Relaxed structures from a DFT study of cyclo[CCCH2CHCHCCH2CH] adsorbed on Rh(111)

They can include metastable forms and reference structures, such as a clean host or a free molecule. Learned potentials proposed many of the starting structures, and made any amorphous part.

A slab (C8H7Rh64), relaxed in rev-vdW-DF2 with the first 32 atoms held:
79
Lattice="10.7803 0 0 -5.3901 9.336 0 0 0 22.5" pbc="T T F"
Rh 0 1.556 6
Rh 2.695 1.556 6
Rh 5.39 1.556 6
Rh 8.085 1.556 6
Rh -1.347 3.89 6
Rh 1.347 3.89 6
Rh 4.043 3.89 6
Rh 6.738 3.89 6
Rh -2.695 6.224 6
Rh 0 6.224 6
Rh 2.695 6.224 6
Rh 5.39 6.224 6
Rh -4.043 8.558 6
Rh -1.348 8.558 6
Rh 1.348 8.558 6
Rh 4.043 8.558 6
Rh 1.347 0.778 8.2
Rh 4.043 0.778 8.2
Rh 6.738 0.778 8.2
Rh 9.433 0.778 8.2
Rh 0 3.112 8.2
Rh 2.695 3.112 8.2
Rh 5.39 3.112 8.2
Rh 8.085 3.112 8.2
Rh -1.347 5.446 8.2
Rh 1.347 5.446 8.2
Rh 4.043 5.446 8.2
Rh 6.738 5.446 8.2
Rh -2.695 7.78 8.2
Rh 0 7.78 8.2
Rh 2.695 7.78 8.2
Rh 5.39 7.78 8.2
Rh 6.715 2.332 10.349
Rh 0.006 0.003 10.388
Rh 8.073 0.004 10.361
Rh 1.336 2.33 10.374
Rh 4.027 2.33 10.366
Rh 9.432 2.325 10.365
Rh 0.004 4.674 10.368
Rh 2.689 4.67 10.368
Rh 5.378 4.671 10.361
Rh 8.08 4.669 10.363
Rh -4.048 7.013 10.365
Rh -1.344 7.008 10.366
Rh 1.366 7.022 10.398
Rh 4.041 7.003 10.37
Rh -2.712 9.33 10.386
Rh -0.003 9.333 10.374
Rh 2.659 1.544 12.533
Rh 5.343 1.57 12.521
Rh -1.344 3.922 12.531
Rh 1.336 3.894 12.536
Rh 4.024 3.866 12.525
Rh 6.723 3.888 12.523
Rh -2.669 6.213 12.522
Rh 0.013 6.231 12.538
Rh -1.357 8.553 12.542
Rh 8.03 1.65 12.57
Rh 5.439 6.193 12.553
Rh 4.013 8.556 12.614
Rh -0.027 1.562 12.656
Rh 2.733 6.206 12.658
Rh -4.018 8.493 12.716
Rh 1.29 8.6 12.685
C 8.514 0.53 14.124
C 9.921 0.548 14.202
C 3.689 7.191 14.171
C 5.089 6.866 14.506
C 6.054 7.995 14.701
C 2.081 8.981 14.651
H 5.27 5.97 15.127
H 6.664 0.115 15.23
H -3.822 7.679 15.242
C 2.67 7.687 15.203
C -5.321 9.305 15.242
H 0.885 0.68 15.444
H 1.881 6.935 15.367
H 3.157 7.856 16.186
H 4.932 9.133 16.203

A slab (C8H7Rh64), relaxed in rev-vdW-DF2 with the first 32 atoms held:
79
Lattice="10.7803 0 0 -5.3901 9.336 0 0 0 22.5" pbc="T T F"
Rh 0 1.556 6
Rh 2.695 1.556 6
Rh 5.39 1.556 6
Rh 8.085 1.556 6
Rh -1.347 3.89 6
Rh 1.347 3.89 6
Rh 4.043 3.89 6
Rh 6.738 3.89 6
Rh -2.695 6.224 6
Rh 0 6.224 6
Rh 2.695 6.224 6
Rh 5.39 6.224 6
Rh -4.043 8.558 6
Rh -1.348 8.558 6
Rh 1.348 8.558 6
Rh 4.043 8.558 6
Rh 1.347 0.778 8.2
Rh 4.043 0.778 8.2
Rh 6.738 0.778 8.2
Rh 9.433 0.778 8.2
Rh 0 3.112 8.2
Rh 2.695 3.112 8.2
Rh 5.39 3.112 8.2
Rh 8.085 3.112 8.2
Rh -1.347 5.446 8.2
Rh 1.347 5.446 8.2
Rh 4.043 5.446 8.2
Rh 6.738 5.446 8.2
Rh -2.695 7.78 8.2
Rh 0 7.78 8.2
Rh 2.695 7.78 8.2
Rh 5.39 7.78 8.2
Rh 0.011 4.66 10.349
Rh 2.706 -0.001 10.382
Rh 5.375 0.007 10.379
Rh 8.076 0.004 10.375
Rh 10.772 0.001 10.374
Rh -1.342 2.337 10.356
Rh 1.356 2.335 10.37
Rh 4.047 2.339 10.371
Rh 6.734 2.328 10.376
Rh -2.697 4.675 10.363
Rh 2.697 4.678 10.37
Rh 5.382 4.683 10.37
Rh -1.344 7.013 10.376
Rh 1.345 6.996 10.35
Rh 4.017 7.031 10.399
Rh 6.726 7.014 10.368
Rh 0.033 1.579 12.516
Rh 2.721 1.56 12.536
Rh -1.344 3.904 12.518
Rh 1.357 3.882 12.529
Rh 4.041 3.912 12.54
Rh 6.725 3.935 12.53
Rh -2.741 6.226 12.529
Rh 5.371 6.247 12.547
Rh -4.05 8.566 12.545
Rh 8.127 1.612 12.56
Rh -0.068 6.172 12.559
Rh 2.668 6.237 12.64
Rh 1.331 8.589 12.61
Rh 5.43 1.591 12.669
Rh -1.396 8.544 12.703
Rh 4.067 8.632 12.702
C 0.438 7.272 14.125
C 6.423 0.617 14.175
C 1.849 7.263 14.189
C 7.822 0.941 14.518
C -0.587 8.17 14.666
C 3.393 9.143 14.696
C 5.403 0.124 15.21
H 9.691 0.111 15.237
H 8.001 1.824 15.157
H -1.405 7.711 15.238
C 2.788 7.831 15.229
H 4.617 0.879 15.377
H 3.598 7.111 15.421
H 2.267 8.001 16.193
H 0.504 9.293 16.191
